Relaxed point defects in GeSiS3 (P21/c)

Each is one defect in a periodic cell, named by the atoms that it adds and removes. Nearby atoms may have rearranged, and its site needn't be the most stable one. Unless it was free, the lattice is the bulk crystal's, which may come from another functional.

One S vacancy (Ge12S35Si12, charge +2), relaxed in r2SCAN+rVV10:
59
Lattice="0 10.4902 0 -8.7868 0 6.5437 3.564 0 12.4371" pbc="T T T"
S -0.528 3.451 0.664
Ge -1.424 5.509 1.523
Ge 0.336 0.475 1.753
S -0.356 8.811 2.608
S 0.761 5.526 2.722
Si -3.046 2.836 3.328
S -2.5 4.892 3.654
S -1.354 1.698 3.801
S -4.803 2.412 4.485
Ge -2.158 10.06 4.657
Ge -0.424 4.984 4.958
S -4.746 7.79 5.129
S -1.417 7.056 5.609
S -0.132 10.238 6.002
S -7.044 10.392 6.05
S -8.113 7.147 6.244
Si -6.367 8.398 6.314
Si -4.033 2.28 6.473
S -3.426 0.268 6.835
S -2.267 3.36 6.942
Si -0.415 8.368 6.92
S 1.404 2.824 7.458
S -5.701 2.816 7.68
Ge -2.947 5.609 7.833
Ge -1.463 1.064 8.006
S 1.312 7.703 7.963
S -5.755 8.135 8.349
Si -7.771 7.444 8.428
S -1.763 8.605 8.662
S -0.928 5.311 9.122
Si 2.202 3.043 9.433
Si -0.223 7.295 9.402
Si -4.841 2.912 9.651
S 2.777 5.076 9.754
S -4.267 4.938 9.962
S -3.16 1.721 10.151
S 0.503 2.496 10.605
S -6.541 2.464 10.86
Ge -3.923 10.045 10.979
Ge -2.274 4.664 11.319
S 0.539 7.608 11.344
S -2.919 6.93 11.98
S -1.791 10.124 12.166
Si -1.232 8.068 12.478
Si 1.354 2.302 12.561
S 1.925 0.265 12.782
Si -5.648 2.377 12.815
S -5.081 0.315 13.088
S -3.972 3.533 13.315
S -0.335 2.775 13.793
Ge -4.622 5.767 14.081
Ge -2.966 0.366 14.329
S -0.378 7.971 14.436
S -3.773 8.715 15.149
S -2.668 5.501 15.455
Si -2.093 7.553 15.635
S -4.827 1.974 16.468
Ge -5.523 10.219 17.209
Ge -4.068 4.468 17.552

One S vacancy (Ge12S35Si12, charge -2), loosely relaxed in r2SCAN+rVV10:
59
Lattice="0 10.4902 0 -8.7868 0 6.5437 3.564 0 12.4371" pbc="T T T"
S -0.526 3.469 0.713
Ge -1.264 5.615 1.661
Ge 0.275 0.379 1.85
S -0.408 8.66 2.553
S 0.72 5.494 2.96
Si -3.151 2.796 3.335
S -2.538 4.804 3.712
S -1.559 1.5 3.767
S -4.881 2.377 4.516
Ge -2.238 9.845 4.75
S -4.933 7.667 5.214
Ge -0.706 4.459 5.31
S -0.16 10.169 5.882
S -7.2 10.139 6.183
Si 0.407 8.102 6.304
Ge -1.58 6.675 6.44
Si -6.641 8.096 6.438
Si -3.976 2.283 6.479
S -3.457 0.21 6.786
S -2.386 3.473 6.995
S 1.412 2.753 7.476
S -5.711 2.59 7.713
Ge -1.375 0.659 7.949
S 1.432 8.329 8.227
S -5.777 7.964 8.388
S -0.86 5.826 8.662
S -1.961 8.999 9.019
Si -0.29 7.75 9.337
Si 2.243 2.863 9.448
Si -4.794 2.949 9.631
Si -7.49 7.526 9.624
S -4.364 5 9.806
S -3.085 1.794 10.125
S 0.514 2.47 10.643
Ge -2.251 4.966 10.752
Ge -3.742 10.065 10.836
S -6.501 2.45 10.853
S 0.43 7.597 11.364
S -6.63 7.848 11.551
S -2.997 6.988 11.941
S -1.802 10.181 12.281
Si -1.312 8.109 12.495
Si 1.356 2.335 12.623
Si -5.65 2.329 12.806
S 1.868 0.273 12.878
S -5.09 0.296 13.074
S -3.978 3.489 13.31
S -0.39 2.797 13.773
Ge -4.756 5.639 14.037
Ge -3.103 0.448 14.39
S -0.477 7.963 14.48
S -3.858 8.762 15.182
S -2.757 5.539 15.395
Si -2.204 7.578 15.682
S -5.988 4.907 16.249
S -4.887 1.682 16.503
Ge -5.631 9.996 17.294
Ge -3.977 4.784 17.583
S -4.745 6.928 18.375

One S vacancy (Ge12S35Si12, charge -1, atomic moments summing to 0.5 μB), relaxed in r2SCAN+rVV10:
59
Lattice="0 10.4902 0 -8.7868 0 6.5437 3.564 0 12.4371" pbc="T T T"
S -0.532 3.483 0.685
Ge -1.241 5.655 1.573
Ge 0.332 0.365 1.797
S -0.407 8.669 2.56
S 0.699 5.484 2.905
Si -3.182 2.833 3.304
S -2.631 4.861 3.673
S -1.509 1.641 3.779
S -4.883 2.357 4.498
Ge -2.213 9.986 4.652
S -4.906 7.655 5.237
Ge -0.929 4.45 5.3
S -0.16 10.202 5.869
S -7.178 10.122 6.189
Si 0.455 8.191 6.359
Si -3.994 2.254 6.462
Si -6.621 8.073 6.459
Ge -1.49 6.661 6.572
S -3.455 0.201 6.778
S -2.366 3.423 6.987
S 1.41 2.741 7.461
S -5.705 2.64 7.692
Ge -1.404 0.61 7.995
S 1.462 8.429 8.267
S -5.783 7.953 8.421
S -0.76 5.803 8.676
S -1.98 8.886 8.95
Si 2.244 2.856 9.435
Si -0.245 7.749 9.354
Si -4.813 2.954 9.627
Si -7.51 7.505 9.634
S -4.34 4.997 9.807
S -3.115 1.776 10.111
S 0.514 2.463 10.627
S -6.52 2.457 10.849
Ge -2.31 4.897 10.891
Ge -3.808 10.054 10.856
S 0.444 7.614 11.382
S -6.661 7.762 11.59
S -3.006 6.969 11.976
S -1.824 10.16 12.245
Si -1.313 8.099 12.504
Si 1.357 2.335 12.605
Si -5.648 2.339 12.794
S 1.885 0.28 12.883
S -5.082 0.299 13.054
S -3.971 3.502 13.286
S -0.404 2.78 13.748
Ge -4.759 5.651 14.065
Ge -3.089 0.439 14.386
S -0.476 7.974 14.487
S -3.839 8.762 15.207
S -2.749 5.532 15.403
Si -2.188 7.568 15.702
S -5.981 4.897 16.254
S -4.886 1.667 16.482
Ge -5.62 9.986 17.298
Ge -3.968 4.762 17.581
S -4.733 6.917 18.382

One S vacancy (Ge12S35Si12, charge -3, atomic moments summing to 0.5 μB), loosely relaxed in r2SCAN+rVV10:
59
Lattice="0 10.4902 0 -8.7868 0 6.5437 3.564 0 12.4371" pbc="T T T"
S -0.585 3.562 0.629
Ge -1.301 5.711 1.627
Ge 0.092 0.607 2.03
S -0.433 8.744 2.616
S 0.696 5.549 2.872
Si -3.108 2.813 3.26
S -2.652 4.872 3.646
S -1.497 1.598 3.693
S -4.813 2.337 4.483
Ge -2.182 9.272 4.906
S -4.97 7.594 5.234
Ge -0.895 4.655 5.285
S -0.143 10.183 5.891
Ge -1.584 6.988 6.106
S -7.175 10.172 6.138
Si 0.481 8.157 6.327
Si -3.932 2.171 6.446
Si -6.674 8.144 6.428
S -3.451 0.115 6.872
S -2.322 3.363 6.942
S 1.4 2.77 7.452
S -5.656 2.585 7.69
Ge -1.368 0.625 7.94
S 1.439 8.198 8.286
S -5.811 7.975 8.379
S -0.884 5.673 8.945
S -1.934 8.917 9.027
Si 2.236 2.894 9.419
Si -0.294 7.615 9.41
Si -4.765 2.938 9.621
Si -7.52 7.577 9.628
S -4.249 4.958 9.799
S -3.074 1.767 10.142
S 0.497 2.477 10.587
S -6.5 2.476 10.84
Ge -3.673 9.994 10.767
Ge -2.149 4.86 10.89
S 0.484 7.693 11.431
S -6.597 7.814 11.552
S -2.928 6.955 11.994
S -1.814 10.175 12.299
Si -1.278 8.116 12.543
Si 1.316 2.379 12.568
Si -5.66 2.315 12.795
S 1.864 0.338 12.865
S -5.112 0.283 13.071
S -3.992 3.467 13.317
S -0.419 2.827 13.725
Ge -4.742 5.635 14.012
Ge -3.134 0.433 14.391
S -0.472 7.992 14.538
S -3.865 8.732 15.162
S -2.767 5.522 15.386
Si -2.216 7.558 15.689
S -6.001 4.936 16.233
S -4.89 1.735 16.504
Ge -5.608 10.038 17.316
Ge -4.022 4.805 17.6
S -4.78 6.974 18.357

One Si vacancy (Ge12S36Si11, charge -4), loosely relaxed in r2SCAN+rVV10:
59
Lattice="0 10.4902 0 -8.7868 0 6.5437 3.564 0 12.4371" pbc="T T T"
S -0.599 3.597 0.546
Ge -1.071 5.89 1.586
Ge 0.312 0.471 1.812
S -0.184 8.922 2.687
S 0.795 5.557 2.795
Si -3.026 2.89 3.335
S -2.498 4.92 3.644
S -1.381 1.68 3.76
Ge -1.751 9.679 4.237
S -4.783 2.51 4.522
Ge -0.249 4.807 4.694
S -4.868 7.801 5.12
S -1.092 6.938 5.749
S -0.003 10.088 5.901
Si 0.685 8.03 6.201
S -7.144 10.156 6.18
Si -3.915 2.302 6.494
Si -6.468 8.116 6.558
S -3.395 0.283 6.736
S -2.27 3.494 6.983
S 1.334 2.793 7.455
S -5.681 2.763 7.65
Ge -2.96 5.764 7.588
Ge -1.344 0.405 7.891
S -5.574 7.894 8.329
S 1.278 8.113 8.308
S -2.134 8.785 8.875
S -1.01 5.582 9.053
Si 2.192 2.911 9.424
Si -0.463 7.626 9.373
Si -4.854 2.917 9.612
S 2.741 4.952 9.696
S -4.269 4.949 9.843
S -3.219 1.718 10.15
S 0.438 2.515 10.588
S -6.582 2.505 10.818
Ge -3.991 10.002 10.834
Ge -2.282 4.752 11.139
S 0.357 7.659 11.359
S -6.398 7.454 11.827
S -3.017 6.921 12.01
S -1.958 10.144 12.196
Si -1.364 8.118 12.509
Si 1.327 2.403 12.556
S 1.842 0.353 12.823
Si -5.731 2.41 12.783
S -5.185 0.358 13.053
S -4.108 3.636 13.248
S -0.382 2.765 13.807
Ge -4.816 5.914 14.022
Ge -3.176 0.441 14.364
S -0.495 8.054 14.448
S -3.885 8.756 15.134
S -2.745 5.575 15.38
Si -2.195 7.596 15.67
S -4.945 1.695 16.438
Ge -5.592 9.982 17.379
Ge -4.037 4.811 17.575
S -4.644 6.983 18.366

One Si vacancy (Ge12S36Si11, charge -3, atomic moments summing to 0.7 μB), loosely relaxed in r2SCAN+rVV10:
59
Lattice="0 10.4902 0 -8.7868 0 6.5437 3.564 0 12.4371" pbc="T T T"
S -0.541 3.56 0.581
Ge -1.072 5.812 1.513
Ge 0.324 0.488 1.761
S -0.173 8.94 2.676
Si -2.998 2.891 3.333
S -2.47 4.934 3.606
S -1.328 1.697 3.762
Ge -1.73 9.754 4.235
S -4.741 2.502 4.523
Ge -0.274 4.909 4.681
S -4.884 7.771 5.172
S -1.102 6.932 5.749
S 0.011 10.064 5.904
S -7.162 10.184 6.132
Si 0.683 8.005 6.218
Si -3.884 2.284 6.496
Si -6.554 8.134 6.507
S -3.366 0.261 6.725
S -2.23 3.468 6.987
S 1.323 2.775 7.444
S -5.652 2.754 7.642
Ge -2.969 5.674 7.652
Ge -1.339 0.344 7.932
S 1.252 8.117 8.325
S -5.807 7.915 8.372
S -2.169 8.733 8.869
S -1.005 5.545 9.073
S -7.973 5.636 9.324
Si 2.193 2.927 9.408
Si -0.486 7.593 9.389
Si -4.844 2.895 9.614
S 2.726 4.966 9.682
S -4.272 4.934 9.856
S -3.193 1.718 10.153
S 0.461 2.516 10.604
S -6.576 2.467 10.803
Ge -3.982 10.024 10.867
Ge -2.306 4.728 11.198
S 0.347 7.65 11.372
S -6.418 7.346 11.852
S -3.025 6.921 12.032
S -1.946 10.142 12.207
Si -1.366 8.113 12.534
Si 1.35 2.407 12.567
S 1.859 0.352 12.834
Si -5.735 2.416 12.776
S -5.162 0.37 13.062
S -4.137 3.682 13.23
S -0.354 2.788 13.812
Ge -4.84 5.983 14
Ge -3.149 0.451 14.374
S -0.487 8.066 14.477
S -3.873 8.772 15.152
S -2.734 5.586 15.37
Si -2.188 7.602 15.693
S -4.932 1.728 16.428
Ge -5.614 10.028 17.322
Ge -4.008 4.847 17.494
S -4.701 7.001 18.298

One Ge vacancy (Ge11S36Si12, charge -2), loosely relaxed in r2SCAN+rVV10:
59
Lattice="0 10.4902 0 -8.7868 0 6.5437 3.564 0 12.4371" pbc="T T T"
S -0.567 3.608 0.567
Ge -1.205 5.829 1.432
S -0.298 8.842 2.572
S 0.784 5.55 2.74
Si -3.019 2.881 3.308
S -2.501 4.94 3.594
S -1.288 1.77 3.702
Ge -1.84 9.955 4.252
S -4.757 2.483 4.511
Ge -0.476 4.756 4.847
S -4.896 7.701 5.189
S -1.198 6.931 5.74
S -0.053 10.157 5.873
Si 0.48 8.112 6.18
S -7.138 10.225 6.164
Si -6.625 8.224 6.395
Si -3.925 2.297 6.484
S -3.371 0.274 6.712
S -2.261 3.497 6.984
S 1.383 2.795 7.433
S -5.657 2.748 7.678
Ge -2.987 5.686 7.728
Ge -1.378 0.443 7.967
S 1.316 8.037 8.161
S -5.754 7.933 8.349
S -2.093 8.765 8.842
S -0.972 5.561 9.061
Si -0.416 7.608 9.337
Si 2.21 2.92 9.419
Si -4.801 2.878 9.633
Si -7.497 7.632 9.58
S -4.233 4.92 9.914
S -3.129 1.72 10.151
S 0.463 2.589 10.584
S -6.523 2.452 10.83
Ge -3.876 10.039 10.926
Ge 3.113 10.09 10.952
Ge -2.208 4.795 11.212
S 0.43 7.721 11.306
S -6.589 7.66 11.547
S -2.956 6.969 11.987
S -1.868 10.183 12.247
Si -1.294 8.146 12.503
Si 1.349 2.336 12.55
S 1.83 0.354 12.844
Si -5.675 2.347 12.802
S -5.14 0.299 13.09
S -3.998 3.503 13.29
S -0.354 2.799 13.796
Ge -4.71 5.698 14.102
Ge -3.149 0.397 14.462
S -0.443 8.001 14.465
S -3.858 8.698 15.143
S -2.715 5.524 15.394
Si -2.171 7.564 15.667
S -6.004 4.97 16.217
S -4.924 1.744 16.467
Ge -4.085 4.745 17.659
S -4.73 6.982 18.375

One Ge vacancy (Ge11S36Si12, charge -1, atomic moments summing to 0.6 μB), loosely relaxed in r2SCAN+rVV10:
59
Lattice="0 10.4902 0 -8.7868 0 6.5437 3.564 0 12.4371" pbc="T T T"
S -0.611 3.669 0.55
Ge -1.233 5.898 1.51
S -0.348 8.738 2.569
Si -3.039 2.872 3.302
S -2.513 4.931 3.594
S -1.327 1.729 3.661
Ge -1.917 9.945 4.325
S -4.773 2.491 4.506
Ge -0.473 4.725 4.845
S -4.9 7.654 5.198
S -1.194 6.897 5.731
S -0.068 10.138 5.863
Si 0.474 8.095 6.171
S -6.998 10.247 6.24
Si -6.601 8.175 6.411
Si -3.922 2.307 6.473
S -3.374 0.274 6.69
S -2.245 3.485 6.967
S 1.385 2.771 7.433
S -5.65 2.777 7.664
Ge -2.988 5.667 7.72
Ge -1.374 0.425 7.964
S 1.307 8.033 8.157
S -5.744 7.894 8.361
S -2.105 8.754 8.843
S -0.973 5.546 9.058
S -7.988 5.495 9.267
Si -0.426 7.595 9.332
Si 2.177 2.947 9.415
Si -4.804 2.879 9.628
Si -7.505 7.574 9.575
S 2.75 4.983 9.666
S -4.233 4.917 9.913
S -3.13 1.711 10.129
S 0.456 2.504 10.574
S -6.525 2.452 10.827
Ge -3.887 10.035 10.894
Ge -2.21 4.775 11.206
S 0.431 7.709 11.302
S -6.595 7.637 11.535
S -2.963 6.946 11.994
S -1.863 10.158 12.227
Si 1.326 2.415 12.546
Si -1.296 8.115 12.497
Si -5.665 2.346 12.79
S 1.935 0.409 12.876
S -5.119 0.301 13.079
S -4.003 3.514 13.303
S -0.386 2.762 13.785
Ge -4.727 5.713 14.066
Ge -3.081 0.377 14.384
S -0.464 7.996 14.47
S -3.863 8.732 15.176
S -2.75 5.528 15.404
Si -2.191 7.564 15.673
S -4.901 1.787 16.468
Ge -4.097 4.835 17.639
Ge -5.463 10.364 17.686
S -4.768 7.066 18.328

One interstitial S atom (Ge12S37Si12, charge -2), loosely relaxed in r2SCAN+rVV10:
61
Lattice="0 10.4902 0 -8.7868 0 6.5437 3.564 0 12.4371" pbc="T T T"
S -0.511 3.483 0.68
Ge -1.172 5.712 1.362
S -0.41 8.675 2.549
S 0.775 5.532 2.78
Si -3.09 2.925 3.365
S -2.567 4.979 3.589
S -1.391 1.814 3.868
S -4.835 2.415 4.523
Ge -2.104 10.112 4.572
Ge -0.581 4.851 4.932
S -4.826 8.135 5.055
S -1.265 7.034 5.674
S -0.079 10.198 5.902
Si 0.427 8.139 6.185
S -7.265 9.905 6.163
Si -4.01 2.324 6.505
Si -6.405 7.603 6.475
S -3.301 0.319 6.741
S -5.692 5.517 6.776
S -2.524 3.7 7.002
S 1.306 2.627 7.476
Ge -3.481 5.834 7.69
S -5.734 2.405 7.774
Ge -1.296 0.476 8.066
S 1.294 8.005 8.141
Ge -8.282 0.244 8.172
S -5.797 8.288 8.487
S -2.041 8.827 8.872
S -0.941 5.56 9.118
Si 2.193 2.835 9.427
Si -0.41 7.565 9.362
S 2.659 4.878 9.602
Si -7.477 7.585 9.594
Si -4.843 2.84 9.668
S -4.317 4.913 9.878
S -3.129 1.743 10.173
S 0.494 2.453 10.681
S -6.569 2.476 10.884
Ge -3.801 10.018 10.909
Ge -2.152 4.871 11.096
S 0.458 7.787 11.314
S -6.633 7.68 11.565
S -2.95 7.014 11.937
S -1.84 10.222 12.261
Si -1.293 8.175 12.47
Si 1.38 2.315 12.638
Si -5.725 2.306 12.847
S 1.91 0.27 12.895
S -5.154 0.263 13.06
S -4.068 3.468 13.37
S -0.359 2.742 13.827
Ge -4.809 5.624 14.217
S -0.45 7.976 14.422
Ge -3.217 0.459 14.457
S -3.891 8.726 15.127
S -2.697 5.561 15.487
Si -2.172 7.631 15.651
S -4.936 1.622 16.459
Ge -5.655 9.907 17.285
Ge -3.87 4.67 17.618
S -4.734 6.848 18.246

One interstitial S atom (Ge12S37Si12, charge -1, atomic moments summing to 0.7 μB), loosely relaxed in r2SCAN+rVV10:
61
Lattice="0 10.4902 0 -8.7868 0 6.5437 3.564 0 12.4371" pbc="T T T"
S -0.506 3.495 0.672
Ge -1.222 5.689 1.424
S -0.403 8.672 2.553
S 0.784 5.523 2.763
Si -3.095 2.916 3.36
S -2.561 4.972 3.6
S -1.394 1.814 3.868
S -4.85 2.425 4.512
Ge -2.099 10.106 4.557
Ge -0.547 4.851 4.917
S -4.819 8.222 5.024
S -1.281 7.021 5.675
S -0.083 10.197 5.904
Si 0.413 8.136 6.18
S -7.232 9.952 6.198
Si -4.041 2.287 6.492
Si -6.377 7.696 6.465
S -5.571 5.545 6.608
S -3.324 0.294 6.732
S -2.495 3.617 6.999
S 1.353 2.714 7.503
Ge -3.379 5.695 7.726
S -5.756 2.417 7.765
Ge -1.32 0.463 8.055
S 1.271 7.992 8.142
Ge -8.293 0.261 8.212
S -5.762 8.239 8.499
S -2.095 8.81 8.855
S -1.048 5.567 9.041
Si -0.453 7.576 9.33
Si 2.232 2.825 9.462
Si -7.471 7.578 9.592
Si -4.864 2.802 9.665
S 2.74 4.879 9.69
S -4.328 4.885 9.864
S -3.141 1.721 10.173
S 0.511 2.447 10.675
S -6.579 2.481 10.9
Ge -3.842 10.016 10.929
Ge -2.199 4.826 11.117
S 0.411 7.689 11.288
S -6.641 7.665 11.57
S -2.996 6.962 11.953
S -1.845 10.177 12.248
Si -1.323 8.122 12.461
Si 1.387 2.314 12.639
S 1.914 0.27 12.909
Si -5.701 2.339 12.851
S -5.151 0.293 13.082
S -4.035 3.509 13.35
S -0.354 2.76 13.816
Ge -4.79 5.659 14.19
Ge -3.177 0.435 14.439
S -0.457 7.913 14.399
S -3.896 8.722 15.105
S -2.734 5.568 15.531
Si -2.172 7.65 15.651
S -4.878 1.653 16.493
Ge -5.628 9.944 17.311
Ge -3.932 4.852 17.64
S -4.73 6.957 18.294

One interstitial Si atom (Ge12S36Si13, charge +4), relaxed in r2SCAN+rVV10:
61
Lattice="0 10.4902 0 -8.7868 0 6.5437 3.564 0 12.4371" pbc="T T T"
S -0.562 3.535 0.513
Ge -1.307 5.696 1.282
S -0.304 8.891 2.499
S 0.714 5.509 2.63
Si -3.056 2.936 3.248
S -1.164 1.98 3.601
S -2.547 4.939 3.686
Ge -1.76 10.101 4.03
S -4.643 2.104 4.439
Ge -0.428 4.28 4.589
S -4.895 7.648 5.209
S -1.459 7.476 5.853
S -7.135 10.149 5.989
S -0.132 10.31 6.095
Si 0.554 8.207 6.221
Si -3.936 2.118 6.425
Si -6.631 8.091 6.37
S -2.245 3.245 7.03
Si -1.854 9.292 6.973
S -3.583 0.055 7.174
S 1.368 2.822 7.404
S -5.628 2.632 7.605
Ge -3.062 5.549 7.814
Ge -8.286 0.606 7.974
S 1.38 7.912 8.148
S -5.789 7.985 8.354
Ge -1.559 1.431 8.656
S -0.982 5.423 9.008
S -1.926 8.793 9.031
Si 2.229 2.912 9.373
Si -0.31 7.395 9.359
Si -7.494 7.542 9.54
Si -4.871 2.932 9.595
S -4.315 4.969 9.88
S -3.198 1.806 10.317
S 0.47 2.519 10.556
S -6.548 2.407 10.791
Ge -3.93 9.956 11.102
Ge -2.32 4.811 11.347
S 0.449 7.604 11.331
S -6.66 7.637 11.514
S -3.011 7.026 11.993
S -1.832 10.165 12.26
Si 1.315 2.344 12.54
Si -1.281 8.11 12.519
S 1.912 0.316 12.809
Si -5.688 2.372 12.78
S -5.143 0.314 13.108
S -4.021 3.559 13.237
S -0.392 2.779 13.759
Ge -4.796 5.727 14.108
Ge -3.093 0.451 14.454
S -0.425 7.964 14.481
S -3.841 8.756 15.172
S -2.741 5.533 15.367
Si -2.167 7.568 15.664
S -6.009 4.946 16.227
S -4.892 1.727 16.405
Ge -5.628 10.006 17.124
Ge -3.965 4.782 17.515
S -4.774 6.961 18.337

One interstitial Si atom (Ge12S36Si13, charge +3, atomic moments summing to 0.6 μB), loosely relaxed in r2SCAN+rVV10:
61
Lattice="0 10.4902 0 -8.7868 0 6.5437 3.564 0 12.4371" pbc="T T T"
S -0.536 3.526 0.605
Ge -1.302 5.69 1.339
S -0.289 8.856 2.481
S 0.721 5.549 2.716
Si -3.058 2.856 3.288
S -2.552 4.898 3.615
S -1.255 1.818 3.753
Ge -1.826 9.993 4.055
S -4.743 2.23 4.472
Ge -0.465 4.544 4.708
S -4.861 7.676 5.186
S -1.142 6.994 5.762
S -7.102 10.167 6.037
S -0.231 10.097 6.05
Si 0.621 8.078 6.199
Si -6.597 8.104 6.366
Si -4.035 2.249 6.464
Si -2.103 8.983 6.622
S -2.289 3.33 7.003
S -3.553 0.265 7.214
S 1.35 2.777 7.457
S -5.706 2.832 7.65
Ge -3.01 5.59 7.856
Ge -8.277 0.576 8.063
S 1.395 7.92 8.161
S -5.744 7.963 8.334
Ge -1.695 1.301 8.452
S -2.057 8.663 8.806
S -0.954 5.402 9.075
Si -0.355 7.426 9.295
Si 2.232 2.893 9.419
Si -4.879 2.983 9.634
Si -7.443 7.582 9.557
S -4.287 5.013 9.928
S -3.194 1.857 10.305
S 0.5 2.486 10.615
S -6.571 2.496 10.832
Ge -3.941 10.053 11.033
S 0.418 7.734 11.257
Ge -2.287 4.819 11.359
S -6.52 7.741 11.484
S -2.996 7.038 11.992
S -1.845 10.217 12.209
Si -1.297 8.168 12.477
Si 1.357 2.33 12.575
S 1.959 0.3 12.836
Si -5.708 2.383 12.81
S -5.152 0.322 13.079
S -4.04 3.558 13.29
S -0.369 2.71 13.786
Ge -4.785 5.73 14.13
Ge -3.098 0.487 14.411
S -0.416 8.007 14.436
S -3.816 8.789 15.172
S -2.717 5.555 15.372
Si -2.144 7.597 15.636
S -5.999 4.937 16.249
S -4.871 1.719 16.42
Ge -5.599 10.014 17.174
Ge -3.944 4.785 17.519
S -4.727 6.957 18.338

One interstitial Ge atom (Ge13S36Si12, charge +4), loosely relaxed in r2SCAN+rVV10:
61
Lattice="0 10.4902 0 -8.7868 0 6.5437 3.564 0 12.4371" pbc="T T T"
S -0.497 3.632 0.565
Ge -1.21 5.821 1.451
Ge 0.273 0.535 1.743
S -0.402 8.796 2.53
Si -3.086 2.892 3.245
S -2.483 4.922 3.58
S -1.406 1.717 3.743
S -4.794 2.402 4.457
Ge -2.205 10.048 4.597
Ge -0.686 4.483 5.099
S -4.851 7.879 5.217
S -1.246 6.875 5.731
S -0.181 10.153 5.924
S -8.075 6.763 6.079
S -7.233 10.244 6.061
Si 0.394 8.129 6.256
Si -6.636 8.254 6.346
Si -3.943 2.331 6.417
S -3.358 0.321 6.764
S -2.303 3.59 6.926
S 1.322 2.829 7.39
Ge -2.819 5.95 7.561
S -5.705 2.576 7.666
Ge -6.01 5.576 7.769
Ge -1.32 0.429 8.074
S 1.271 8.058 8.207
S -5.747 8.08 8.373
S -2.145 8.763 8.923
S -0.995 5.576 9.033
Si 2.211 3.056 9.303
S -7.926 5.611 9.337
Si -0.447 7.625 9.392
Si -4.874 2.814 9.641
Si -7.499 7.719 9.646
S -4.431 4.902 9.828
S -3.161 1.723 10.177
S 0.516 2.818 10.57
Ge 3.034 10.193 10.719
S -6.595 2.351 10.821
Ge -4.034 10.068 10.877
Ge -2.286 4.665 11.012
S 0.365 7.645 11.376
S -6.647 7.781 11.594
S -3.055 6.76 12.142
S -2.033 10.028 12.312
Si 1.354 2.484 12.514
Si -1.357 8.007 12.576
S 1.835 0.404 12.774
Si -5.744 2.358 12.786
S -5.204 0.293 13.083
S -3.99 3.523 13.192
S -0.372 2.836 13.717
Ge -4.131 5.601 14.235
Ge -3.247 10.439 14.381
S -0.447 8.021 14.508
S -3.982 8.154 15.094
S -2.325 5.277 15.526
Si -2.064 7.403 15.736
S -5.836 5.128 15.96
S -4.923 1.887 16.419
Ge -4.049 4.371 17.514

One interstitial Ge atom (Ge13S36Si12, charge +2), loosely relaxed in r2SCAN+rVV10:
61
Lattice="0 10.4902 0 -8.7868 0 6.5437 3.564 0 12.4371" pbc="T T T"
S -0.708 3.448 0.581
Ge -1.296 5.747 1.496
Ge -0.217 1.464 1.802
S -0.034 8.857 2.521
S 0.721 5.424 2.739
Si -3.177 2.971 3.265
S -2.565 4.989 3.588
S -1.454 1.776 3.75
S -4.82 2.436 4.491
Ge -1.978 9.77 4.623
Ge -0.554 4.823 4.971
S -4.797 7.598 5.162
S -1.218 7.066 5.656
S -0.007 10.175 5.895
Si 0.537 8.123 6.176
S -7.003 10.096 6.204
Si -3.921 2.287 6.441
Si -6.507 7.993 6.362
S -3.337 0.24 6.682
S -2.267 3.482 6.929
S 1.381 2.728 7.442
S -5.651 2.71 7.658
Ge -3.032 5.663 7.77
Ge -1.363 0.436 8.084
S 1.348 7.965 8.15
S -5.652 7.768 8.343
Ge -6.901 10.386 8.622
S -2.08 8.743 8.839
S -0.975 5.529 9.028
Si -0.404 7.57 9.321
Si 2.229 2.841 9.406
Si -4.794 2.868 9.634
Si -7.387 7.413 9.59
S -4.246 4.912 9.893
S -3.133 1.678 10.105
S 0.398 2.485 10.502
S -6.538 2.512 10.831
Ge -3.874 9.988 10.908
Ge -2.199 4.786 11.195
S 0.447 7.68 11.292
S -6.541 7.55 11.548
S -2.965 6.939 12.013
S -1.849 10.151 12.221
Si 1.093 2.32 12.474
Si -1.282 8.105 12.479
Si -5.678 2.313 12.798
S 1.785 0.348 12.919
S -5.13 0.264 13.05
S -4.007 3.484 13.278
S -0.511 2.845 13.758
Ge -4.776 5.648 14.056
Ge -3.102 0.439 14.363
S -0.421 7.987 14.449
S -3.82 8.766 15.245
S -2.713 5.524 15.338
Si -2.14 7.567 15.648
S -5.979 4.871 16.26
S -4.908 1.647 16.499
Ge -5.562 9.971 17.34
Ge -3.864 4.768 17.439
S -4.657 6.905 18.317

One interstitial Ge atom (Ge13S36Si12, charge +1, atomic moments summing to 0.6 μB), loosely relaxed in r2SCAN+rVV10:
61
Lattice="0 10.4902 0 -8.7868 0 6.5437 3.564 0 12.4371" pbc="T T T"
Ge -1.326 5.947 1.502
Ge 0.039 1.808 1.92
S -0.037 8.789 2.551
S 0.697 5.376 2.712
Si -3.144 2.912 3.271
S -2.586 4.946 3.568
S -1.442 1.734 3.837
S -4.811 2.425 4.501
Ge -2.007 9.825 4.587
Ge -0.558 4.758 4.902
S -4.843 7.603 5.149
S -1.209 6.987 5.643
S -0.011 10.13 5.87
Si 0.524 8.073 6.154
S -6.991 10.111 6.312
Si -3.914 2.264 6.447
Si -6.538 7.995 6.383
S -3.347 0.212 6.679
S -2.26 3.446 6.957
S 1.376 2.693 7.44
S -5.641 2.706 7.66
Ge -2.998 5.635 7.755
Ge -1.355 0.392 8.045
S 1.344 7.961 8.133
S -5.645 7.603 8.305
S -2.078 8.71 8.822
Ge -7.006 10.369 8.771
S -0.947 5.504 9.041
Si -0.393 7.554 9.315
Si 2.224 2.838 9.406
Si -4.786 2.848 9.631
Si -7.371 7.347 9.571
S -4.21 4.883 9.893
S -3.143 1.636 10.097
S 0.422 2.362 10.501
S -6.533 2.537 10.839
Ge -3.9 9.954 10.891
Ge -2.169 4.757 11.196
S 0.456 7.698 11.288
S -6.544 7.498 11.541
S -2.943 6.912 11.976
S -1.863 10.135 12.208
Si 1.146 2.437 12.489
Si -1.286 8.1 12.468
Si -5.678 2.296 12.801
S 2.691 3.845 12.805
S -5.147 0.242 13.03
S 2.048 0.566 13.006
S -4.01 3.465 13.28
S -0.516 2.734 13.782
Ge -4.778 5.644 14.025
Ge -3.118 0.403 14.352
S -0.451 7.997 14.446
S -3.853 8.757 15.233
S -2.748 5.521 15.344
Si -2.18 7.565 15.635
S -6.021 4.895 16.168
S -4.871 1.701 16.499
Ge -3.973 4.77 17.455
Ge -5.568 10.094 17.492
S -4.707 6.941 18.296
